Relaxed surfaces of TiO2 (Pbcn)

Miller indices refer to the conventional cell with roughly a = 4.5 Å, b = 5.5 Å, c = 4.9 Å. A slab's termination, or an adsorbate's site, needn't be the most stable one. Unless it was free, the lattice is the bulk crystal's, which may come from another functional.

A (132) slab (64 O and 32 Ti atoms), relaxed in r2SCAN:
96
Lattice="8.6606 0 0 -2.0061 10.1276 0 0 0 26.571" pbc="T T F"
O -1.034 9.115 7.261
O 3.69 4.88 7.494
O 5.627 6.936 7.551
O 2.643 1.627 8.205
O 1.137 3.954 8.303
O 7.133 4.79 8.324
Ti 5.346 5.227 8.332
Ti 2.898 3.519 8.381
Ti 6.359 8.305 8.392
Ti -0.004 10.07 8.404
O 4.931 3.237 8.746
O 7.522 2.196 8.785
O 5.306 0.334 8.967
O 1.179 8.775 9.104
Ti -0.381 3.799 9.302
O -1.471 10.06 9.505
Ti 5.924 1.992 9.594
O -1.302 7.401 9.659
O 4.94 8.435 9.742
Ti 3.093 8.923 9.839
O 5.027 5.788 10.091
O 2.534 6.913 10.056
Ti 0.585 7.081 10.067
O 2.926 3.966 10.305
O 0.313 5.37 10.547
O 0.839 2.366 10.72
O 6.757 3.557 10.829
Ti 3.446 5.634 11.087
Ti 0.155 0.694 11.157
O 6.952 0.91 11.15
O 4.516 1.895 11.198
Ti 5.993 7.421 11.229
Ti 2.651 2.327 11.347
O 2.698 9.402 11.544
O 2.203 0.441 11.561
O 0.503 7.65 11.782
O 6.591 8.939 11.959
O 6.953 6.037 12.153
O 4.348 7.186 12.194
Ti 6.419 4.186 12.436
Ti 5.63 0.956 12.45
O 4.496 4.54 12.52
O 2.134 5.542 12.596
Ti 0.269 5.767 12.661
Ti 1.014 9.293 12.651
O 2.318 2.929 13.003
O -0.272 4.049 13.004
O 0.136 1.137 13.18
O 6.139 2.471 13.391
O 3.957 0.678 13.568
O 4.54 9.686 13.567
Ti 3.255 4.443 13.92
Ti 3.999 7.968 13.91
O 2.135 8.193 13.974
Ti 0.645 2.652 14.121
O -0.227 9.195 14.051
Ti 6.511 9.549 14.135
O -0.08 6.549 14.377
O 5.977 7.698 14.418
O 6.339 4.796 14.612
O 3.766 6.086 14.789
O 4.072 3.167 15.009
O 1.571 4.333 15.027
Ti 3.624 1.28 15.224
Ti 6.937 6.314 15.342
O 1.759 1.713 15.372
O 7.983 2.698 15.421
Ti 6.119 2.914 15.414
Ti 0.823 8.102 15.484
O 8.178 0.051 15.742
O 5.435 1.242 15.851
O 3.956 8.365 16.024
O 1.343 9.769 16.266
Ti 3.684 6.654 16.504
O 1.735 6.822 16.515
O -0.759 7.947 16.48
Ti 1.176 4.812 16.732
O -0.671 5.3 16.829
O 5.571 6.334 16.912
Ti 0.351 1.616 16.977
O 5.74 3.676 17.066
Ti 4.65 9.936 17.269
O 3.09 4.96 17.466
O 0.969 3.273 17.604
O 1.344 0.371 17.825
O 7.413 1.412 17.786
Ti 3.377 0.089 18.19
Ti 4.273 3.666 18.167
Ti 6.57 5.43 18.179
Ti -1.078 8.508 18.239
O 5.796 8.945 18.247
O 3.132 9.782 18.268
O 3.632 1.981 18.366
O 7.303 6.799 19.02
O 0.579 8.855 19.077
O 5.302 4.62 19.31

A (211) slab (48 O and 24 Ti atoms), relaxed in r2SCAN:
72
Lattice="7.3719 0 0 -0.8746 8.6163 0 0 0 25.9978" pbc="T T F"
O 5.615 0.38 7.064
O 6.167 3.806 7.07
Ti 5.404 2.107 7.639
O 3.644 3.139 7.63
O 2.661 7.458 7.847
O 0.043 6.695 7.94
Ti 6.484 5.154 8.198
O 4.759 5.917 8.35
Ti 4.242 7.993 8.542
O 6.944 1.969 8.631
Ti 3.462 4.572 8.644
O 4.507 1.142 9.088
O 1.791 5.132 9.148
Ti 1.35 7.237 9.092
O 1.869 0.485 9.495
O 6.652 4.418 9.864
O 5.765 8.198 9.999
Ti 3.093 1.813 10.132
O 4.013 3.636 10.144
Ti 0.122 1.316 10.157
O 3.054 7.327 10.322
O 1.458 2.78 10.517
O 0.432 6.558 10.837
Ti 1.047 4.614 10.976
O 6.072 2.115 11.254
Ti 5.486 4.076 11.41
O 5.081 5.912 11.527
Ti 6.372 7.361 11.67
O 3.462 1.252 11.762
O 0.741 0.445 11.999
O 2.474 5.112 11.996
Ti 3.346 6.844 12.019
O -0.192 4.243 12.381
O 4.641 8.241 12.493
Ti 5.302 1.43 12.813
O 4.553 3.406 12.891
O 1.944 7.608 13.107
Ti 2.07 0.968 13.185
O 1.856 2.773 13.504
O -0.682 6.771 13.617
O 6.631 1.953 13.999
Ti 3.152 4.17 13.979
O 4.023 5.902 14.002
O 3.91 1.146 14.236
Ti 0.125 3.654 14.328
O 1.416 5.102 14.471
Ti 1.011 6.939 14.587
O 1.3 0.282 14.744
Ti 5.45 6.401 15.022
O 6.065 4.456 15.16
O 5.04 8.234 15.48
O 3.444 3.687 15.675
Ti 7.25 1.082 15.841
Ti 4.279 0.585 15.866
O 2.485 7.379 15.854
O 0.732 2.816 15.999
O -0.155 6.596 16.134
O 5.503 1.913 16.502
O 4.707 5.882 16.85
O 2.865 1.256 16.909
Ti 5.148 3.777 16.906
O 0.427 0.429 17.367
Ti 3.035 6.442 17.354
Ti 2.255 3.021 17.456
O 1.739 5.098 17.648
Ti 0.013 5.86 17.8
O 6.454 4.319 18.058
O 3.836 3.556 18.15
Ti 1.968 0.291 18.359
O 2.854 7.875 18.368
O 1.757 2.018 18.934
O 0.331 7.208 18.928

A (130) slab (48 O and 24 Ti atoms), relaxed in r2SCAN:
72
Lattice="4.8937 0 0 0 14.7087 0 0 0 24.8298" pbc="T T F"
O 2.899 4.609 7.376
O 4.442 11.963 7.376
O 0.786 0.13 7.708
O 1.661 7.484 7.708
O 4.665 2.439 8.219
Ti 1.795 5.784 8.166
O 2.676 9.794 8.219
Ti 0.652 13.138 8.166
Ti 3.71 3.769 8.827
Ti 3.631 11.123 8.827
O 0.322 5.014 8.9
O 2.125 12.368 8.9
Ti 1.127 1.433 9.027
Ti 1.32 8.787 9.027
O 2.84 0.461 9.236
O 4.5 7.815 9.236
O 2.067 3.039 9.56
O 0.38 10.393 9.56
O 2.692 5.573 9.841
O 4.648 12.927 9.841
O 0.378 0.762 10.562
Ti 3.767 7.114 10.618
O 2.069 8.116 10.562
Ti 3.573 14.468 10.618
O 4.463 3.509 10.824
Ti 1.161 4.52 10.76
O 2.877 10.864 10.824
Ti 1.286 11.875 10.76
O 0.409 6.149 11.371
O 2.038 13.503 11.371
O 2.834 1.213 11.812
O 4.507 8.567 11.812
O 2.062 3.885 12.238
O 0.385 11.239 12.238
Ti 3.641 2.814 12.374
Ti 3.7 10.168 12.374
Ti 1.194 0.326 12.455
Ti 1.253 7.681 12.455
O 2.832 6.61 12.592
O 4.509 13.964 12.592
O 0.387 1.927 13.018
O 2.06 9.282 13.018
O 4.485 4.346 13.459
O 2.856 11.7 13.459
O 0.431 6.985 14.006
O 2.016 14.34 14.006
Ti 3.732 5.974 14.07
Ti 3.608 13.329 14.07
Ti 1.127 3.381 14.212
Ti 1.32 10.735 14.212
O 2.825 2.378 14.268
O 4.516 9.733 14.268
O 2.202 4.922 14.988
O 0.245 12.276 14.988
O 4.513 0.101 15.27
O 2.827 7.456 15.27
O 0.394 2.68 15.594
O 2.053 10.034 15.594
Ti 3.574 1.707 15.803
Ti 3.766 9.062 15.803
O 4.572 5.481 15.93
O 2.769 12.835 15.93
Ti 1.184 6.726 16.003
Ti 1.263 14.08 16.003
O 2.218 0.701 16.611
O 0.229 8.055 16.611
Ti 3.099 4.711 16.664
Ti 4.242 12.065 16.664
O 3.233 3.01 17.122
O 4.108 10.365 17.122
O 1.995 5.886 17.454
O 0.452 13.24 17.454

A (031) slab (48 O and 24 Ti atoms), relaxed in r2SCAN:
72
Lattice="4.5455 0 0 0 15.6822 0 0 0 25.8014" pbc="T T F"
O 0.892 1.451 7.446
O 1.535 14.185 7.771
O 1.237 11.472 8.236
O 3.445 4.13 8.296
Ti 1.878 0.164 8.35
Ti 4.47 2.619 8.519
O 0.626 8.653 8.539
O 3.193 1.435 9.039
O 1.161 5.952 8.989
Ti 2.09 12.883 9.053
Ti 0.189 10.326 9.182
O 3.309 14.509 9.396
O 1.25 3.136 9.656
Ti 2.361 4.784 9.653
Ti 0.224 7.351 9.772
O 3.492 11.722 9.764
O 1.084 0.395 9.998
O 3.433 8.963 10.188
O 0.989 13.273 10.469
O 3.37 6.164 10.553
O 1.051 10.514 10.806
Ti 4.356 14.818 10.79
Ti 2.278 1.833 10.863
O 3.401 3.356 10.979
O 1.272 7.707 11.22
O 1.299 4.948 11.583
Ti 2.382 9.298 11.566
O 3.441 0.593 11.652
Ti 4.457 11.967 11.662
O 3.434 13.531 12.001
O 1.046 2.124 12.196
Ti 2.4 6.335 12.328
Ti 0.075 3.805 12.361
O 3.317 10.749 12.415
O 0.983 15.077 12.626
O 3.36 7.99 12.756
O 1.186 12.274 13.045
O 3.563 5.187 13.175
Ti 4.47 0.776 13.44
O 1.228 9.515 13.386
Ti 2.146 13.928 13.473
O 3.499 2.457 13.605
O 1.112 6.733 13.8
O 1.105 3.988 14.149
Ti 0.088 8.297 14.139
Ti 2.164 10.966 14.236
O 3.246 15.315 14.218
O 3.274 12.557 14.581
O 1.144 1.225 14.822
Ti 2.267 2.748 14.938
Ti 0.19 5.445 15.011
O 3.494 9.75 14.995
O 1.176 14.099 15.249
O 3.556 6.991 15.332
O 1.112 11.3 15.614
O 3.461 4.186 15.803
O 1.054 8.541 16.038
Ti 4.321 12.912 16.03
O 3.296 1.445 16.146
Ti 2.185 15.48 16.148
O 1.236 5.754 16.406
Ti 4.356 9.938 16.619
Ti 2.455 7.38 16.749
O 1.352 3.146 16.762
O 3.384 14.311 16.812
Ti 0.076 1.963 17.282
O 3.92 11.611 17.263
O 1.101 0.451 17.506
Ti 2.667 4.417 17.451
O 3.308 8.791 17.565
O 3.011 6.079 18.03
O 3.654 3.13 18.356

A (132) slab (64 O and 32 Ti atoms), relaxed in r2SCAN:
96
Lattice="8.6606 0 0 -2.0061 10.1276 0 0 0 27.9967" pbc="T T F"
O 6.608 8.087 7.659
O 4.77 5.787 8.069
O 3.205 3.181 8.471
O 7.715 0.526 8.567
Ti -1.568 9.564 8.626
Ti 5.884 6.996 8.949
O 6.736 2.96 9.067
Ti 3.57 4.864 9.078
O 2.197 0.261 9.21
O 4.902 1.009 9.28
Ti 3.249 1.751 9.645
O 7.139 5.855 9.742
O 0.575 7.63 9.678
Ti 6.581 1.264 9.867
O 4.383 7.278 10.093
O 6.68 8.641 10.059
O 2.145 5.425 10.211
Ti 6.598 4.051 10.444
O 4.604 4.376 10.481
Ti 0.351 5.997 10.524
Ti 0.907 9.127 10.691
O 2.33 2.87 10.931
O -0.16 4.07 10.859
O 0.037 1.174 11.079
O 4.618 9.68 11.314
O 3.632 0.749 11.445
O 6.298 2.421 11.41
Ti 4.048 7.821 11.749
O 2.146 8.229 11.799
Ti 0.707 2.718 11.859
Ti 6.389 9.597 11.862
Ti 3.232 4.435 12.018
O -0.299 9.122 11.986
O -0.035 6.534 12.209
O 5.962 7.682 12.341
O 6.405 4.756 12.473
O 3.767 6.081 12.608
O 4.164 3.127 12.928
O 1.596 4.312 12.927
Ti 3.62 1.262 13.202
O 1.749 1.648 13.296
Ti 6.252 3.004 13.288
Ti 6.897 6.364 13.267
O 8.059 2.664 13.385
Ti 0.879 8.065 13.405
O 8.151 0.038 13.659
O 5.589 1.158 13.675
O 3.958 8.367 13.908
O 1.435 9.671 14.089
O 1.81 6.752 14.322
O -0.752 7.872 14.337
O -0.66 5.247 14.611
Ti 4.514 9.973 14.591
Ti 0.502 1.546 14.73
Ti 1.147 4.906 14.708
O 5.65 6.262 14.7
Ti 3.779 6.648 14.795
O 5.803 3.598 15.07
O 3.235 4.783 15.069
O 3.632 1.829 15.389
O 0.994 3.154 15.524
O 1.437 0.229 15.656
O 7.434 1.377 15.788
Ti 4.167 3.476 15.979
O 5.692 8.916 16.01
Ti 6.692 5.192 16.138
Ti -0.996 8.441 16.135
Ti 3.351 0.089 16.248
O 3.247 9.809 16.197
O 1.101 5.489 16.587
O 3.767 7.162 16.552
O 0.775 8.358 16.682
O -1.299 6.737 16.917
O 7.559 3.84 17.138
O 5.069 5.04 17.065
Ti 4.486 8.911 17.306
Ti 7.048 1.913 17.473
O 2.795 3.535 17.516
Ti 0.8 3.86 17.553
O 5.254 2.486 17.786
O 3.016 0.632 17.904
O -1.287 9.397 17.938
Ti 0.818 6.646 18.129
O 6.824 0.281 18.318
O 0.26 2.055 18.255
Ti 4.15 6.159 18.352
O 2.497 6.901 18.716
O 5.202 7.649 18.787
Ti 3.829 3.047 18.918
O 0.663 4.95 18.929
Ti 1.515 0.914 19.047
O -0.316 7.385 19.429
Ti 6.961 8.475 19.371
O 4.194 4.729 19.526
O 2.629 2.124 19.928
O -1.215 9.951 20.337

A (230) slab (64 O and 32 Ti atoms), relaxed in r2SCAN:
96
Lattice="4.8937 0 0 0 17.5367 0 0 0 26.0543" pbc="T T F"
O 0.671 16.712 7.211
O 2.167 7.433 7.628
O 1.503 2.333 7.748
O 2.683 4.771 7.721
O 4.444 13.775 7.726
Ti 0.634 15.138 8.127
Ti 1.373 0.596 8.173
Ti 3.507 6.245 8.218
O 0.22 10.93 8.427
O 4.478 8.225 8.488
O 2.979 17.352 8.505
Ti 1.276 3.946 8.687
O 0.373 5.725 8.652
Ti 3.754 9.848 9.045
O 2.116 14.468 8.966
Ti 1.229 7.588 9.123
O 4.461 3.194 9.23
O 2.785 11.723 9.179
Ti 3.662 13.336 9.361
O 1.994 9.306 9.554
O 0.454 0.45 9.759
O 4.664 15.344 9.777
O 2.794 6.52 9.918
Ti 1.146 11.136 9.971
Ti 3.646 17.096 10.171
O 0.405 12.866 10.29
O 2.021 3.844 10.366
O 2.851 1.23 10.743
O 4.477 10.064 10.686
Ti 3.714 2.969 10.773
Ti 1.368 14.589 10.977
O 2.114 16.312 11.013
O 0.363 7.352 11.164
O 2.927 13.66 11.279
O 4.486 4.716 11.457
Ti 3.691 6.387 11.592
Ti 1.23 0.643 11.679
O 0.402 2.285 11.779
O 2.05 10.887 11.86
O 4.535 17.121 12.042
O 2.82 8.195 12.181
Ti 1.222 4.083 12.358
O 2.035 5.757 12.477
Ti 3.601 9.88 12.473
O 0.431 14.427 12.561
O 2.807 3.109 12.766
Ti 1.157 7.584 12.907
O 4.503 11.739 12.865
Ti 3.736 13.419 13.148
O 0.39 9.264 13.189
O 2.087 0.357 13.288
O 4.463 6.576 13.493
Ti 1.293 11.124 13.581
O 2.859 15.246 13.577
Ti 3.671 16.92 13.696
O 2.074 12.808 13.874
O 0.358 3.883 14.012
O 2.844 10.116 14.194
O 4.492 1.181 14.275
Ti 3.663 2.824 14.376
Ti 1.203 14.616 14.463
O 0.408 16.287 14.598
O 1.967 7.343 14.775
O 4.53 13.652 14.891
O 2.78 4.691 15.041
Ti 3.525 6.414 15.077
Ti 1.18 0.498 15.281
O 2.043 2.237 15.312
O 0.416 10.939 15.368
O 2.873 17.159 15.688
O 4.489 8.137 15.764
Ti 1.247 3.908 15.884
Ti 3.748 9.867 16.083
O 2.1 14.483 16.136
O 4.44 3.016 16.295
O 0.23 5.659 16.277
O 2.9 11.697 16.5
Ti 1.232 7.667 16.694
O 0.433 0.273 16.824
O 2.109 9.281 16.875
Ti 3.665 13.415 16.931
Ti 1.14 11.156 17.009
O 2.778 6.535 17.088
O 4.52 15.278 17.402
Ti 3.618 17.057 17.367
O 1.915 3.651 17.549
O 4.674 10.073 17.627
O 0.416 12.779 17.566
Ti 1.386 14.758 17.837
Ti 3.521 2.87 17.881
Ti 4.26 5.865 17.928
O 3.391 1.133 18.307
O 0.449 7.228 18.329
O 2.21 16.232 18.334
O 2.727 13.57 18.427
O 4.222 4.292 18.843

A (001) slab (24 O and 12 Ti atoms), relaxed in r2SCAN:
36
Lattice="4.5455 0 0 0 5.5133 0 0 0 28.59" pbc="T T F"
O 3.483 2.307 7.388
O 3.335 5.064 7.388
Ti 4.296 0.918 8.217
Ti 2.522 3.675 8.217
O 1.287 2.102 8.929
O 0.986 4.859 8.929
O 3.494 0.736 9.831
O 3.324 3.493 9.831
Ti 2.139 1.882 10.582
Ti 0.134 4.638 10.582
O 1.03 0.676 11.439
O 1.243 3.432 11.439
O 3.3 2.128 12.242
O 3.519 4.885 12.242
Ti 4.462 0.979 13.091
Ti 2.356 3.735 13.091
O 1.219 2.101 13.898
O 1.053 4.858 13.898
O 3.492 0.656 14.692
O 3.326 3.412 14.692
Ti 2.189 1.778 15.498
Ti 0.083 4.534 15.498
O 1.027 0.628 16.348
O 1.246 3.385 16.348
O 3.303 2.081 17.15
O 3.516 4.837 17.15
Ti 4.412 0.875 18.008
Ti 2.407 3.632 18.008
O 1.221 2.02 18.759
O 1.051 4.777 18.759
O 3.56 0.654 19.661
O 3.259 3.411 19.661
Ti 2.024 1.838 20.373
Ti 0.249 4.595 20.373
O 1.21 0.449 21.202
O 1.062 3.206 21.202

A (013) slab (56 O and 28 Ti atoms), relaxed in r2SCAN:
84
Lattice="4.5455 0 0 0 17.2486 0 0 0 26.8674" pbc="T T F"
O 3.538 1.699 7.3
Ti 2.286 2.908 7.988
O 1.061 4.355 7.957
O 3.195 16.282 8.113
O 3.509 6.143 8.43
Ti 4.204 0.486 8.545
O 1.29 1.774 8.924
O 3.454 13.649 8.905
O 1.691 8.912 9.094
O 3.319 3.438 9.348
Ti 0.021 4.933 9.322
Ti 2.462 7.296 9.409
Ti 2.46 15.137 9.36
O 3.389 11.011 9.627
O 0.898 16.466 9.651
O 1.037 6.4 10.133
Ti 4.291 12.573 10.112
O 3.479 0.823 10.161
O 1.252 13.866 10.444
Ti 2.322 9.924 10.532
O 3.516 8.218 10.575
Ti 2.205 2.192 10.768
O 1.255 3.83 10.884
O 3.277 15.438 10.938
O 3.432 5.579 11.147
O 0.977 11.209 11.158
Ti 0.1 16.738 11.328
Ti 0.031 7.133 11.743
O 3.452 12.783 11.693
O 1.022 1.186 11.751
O 1.264 8.538 11.981
O 3.311 2.854 12.105
Ti 2.09 14.088 12.146
Ti 2.284 4.648 12.242
O 3.284 10.093 12.397
O 1.206 15.829 12.5
Ti 0.052 11.332 12.834
O 3.48 0.202 12.87
O 1.032 5.902 12.88
O 3.492 7.425 13.24
O 0.981 13.159 13.242
Ti 4.532 1.891 13.339
Ti 2.259 8.816 13.528
O 1.22 3.282 13.627
O 3.253 14.797 13.626
O 3.304 4.805 13.987
O 1.207 10.505 13.997
Ti 2.324 16.624 14.033
O 3.479 12.127 14.368
O 1.012 0.614 14.471
Ti 0.012 6.059 14.625
Ti 4.362 13.867 14.721
O 1.038 7.852 14.762
O 3.537 2.169 14.886
Ti 2.304 3.574 15.124
O 3.295 9.521 15.117
O 1.18 15.173 15.175
Ti 2.372 11.218 15.539
O 1.16 5.128 15.721
O 3.25 16.746 15.709
O 1.004 12.518 15.93
O 3.528 6.877 15.984
Ti 4.478 8.515 16.1
Ti 0.05 0.783 16.336
O 1.244 2.489 16.293
O 3.525 14.089 16.423
O 3.31 4.307 16.734
O 1.206 9.884 16.707
Ti 2.018 15.383 16.755
O 3.17 11.489 17.217
O 1.116 16.944 17.241
Ti 0.189 3.411 17.458
Ti 2.294 5.774 17.545
O 1.046 7.269 17.519
Ti 0.187 12.818 17.508
O 3.964 1.795 17.773
O 3.563 8.933 17.943
O 1.182 14.307 17.962
Ti 1.932 10.221 18.322
O 1.237 4.564 18.438
O 0.922 11.674 18.754
O 3.334 6.352 18.91
Ti 0.013 7.799 18.88
O 1.265 9.008 19.567

A (032) slab (56 O and 28 Ti atoms), relaxed in r2SCAN:
84
Lattice="4.5455 0 0 0 18.3609 0 0 0 25.7685" pbc="T T F"
O 1.742 18.043 7.245
O 0.92 2.518 7.676
O 0.573 5.263 7.947
Ti 2.032 1.235 8.247
O 1.269 8.054 8.393
O 3.502 15.286 8.364
Ti 2.427 16.767 8.385
O 1.638 10.795 8.638
Ti 0.096 3.723 8.856
Ti 0.197 6.723 8.983
O 1.052 13.606 9.016
O 3.478 18.12 8.974
O 3.23 2.419 9.231
Ti 2.112 9.24 9.542
O 3.382 5.168 9.633
O 1.059 16.473 9.56
Ti 2.068 12.23 9.668
Ti 4.468 14.751 9.845
O 1.237 0.923 9.893
O 3.519 7.922 9.951
O 1.193 3.676 10.321
O 3.398 10.713 10.293
Ti 0.016 17.849 10.509
O 1.031 6.478 10.618
O 3.313 13.458 10.6
O 1.024 9.233 11.007
O 3.495 16.314 10.983
Ti 2.344 2.095 11.068
Ti 2.324 5.116 11.06
O 1.211 12.037 11.284
O 3.518 0.741 11.54
Ti 4.429 10.708 11.745
O 1.277 14.793 11.678
Ti 4.413 7.685 11.766
O 3.319 3.532 11.851
O 1.067 17.651 12.113
O 3.295 6.296 12.23
Ti 2.236 16.201 12.369
O 1.061 2.032 12.526
O 3.454 9.105 12.545
Ti 2.313 13.3 12.453
O 1.211 4.83 12.873
O 3.483 11.875 12.895
O 1.181 7.6 13.224
O 3.334 14.673 13.242
Ti 0.041 3.406 13.315
Ti 4.509 0.504 13.399
O 1.022 10.409 13.538
O 3.339 17.415 13.656
O 1.046 13.174 13.917
Ti 2.156 5.997 14.023
Ti 2.14 9.02 14.003
O 3.55 1.912 14.09
O 1.245 15.964 14.229
O 3.483 4.668 14.484
Ti 0.051 11.589 14.708
Ti 0.072 14.61 14.7
O 1.222 0.392 14.786
O 3.297 7.472 14.761
O 1.04 3.247 15.169
O 3.304 10.227 15.151
Ti 2.289 17.217 15.259
O 3.466 13.03 15.448
O 1.125 5.992 15.475
O 1.247 8.783 15.818
Ti 2.195 1.954 15.923
O 3.509 15.783 15.876
Ti 4.341 4.475 16.101
O 1.109 11.538 16.136
O 3.331 0.232 16.208
Ti 4.385 7.466 16.226
O 0.957 14.287 16.538
O 3.325 3.1 16.753
Ti 2.47 9.982 16.786
O 1.205 16.946 16.794
Ti 2.368 12.983 16.913
O 3.911 5.911 17.131
O 1.229 1.42 17.404
O 3.542 8.651 17.376
Ti 0.154 18.3 17.383
Ti 4.304 15.471 17.522
O 2.846 11.442 17.822
O 3.192 14.187 18.092
O 4.015 17.023 18.523
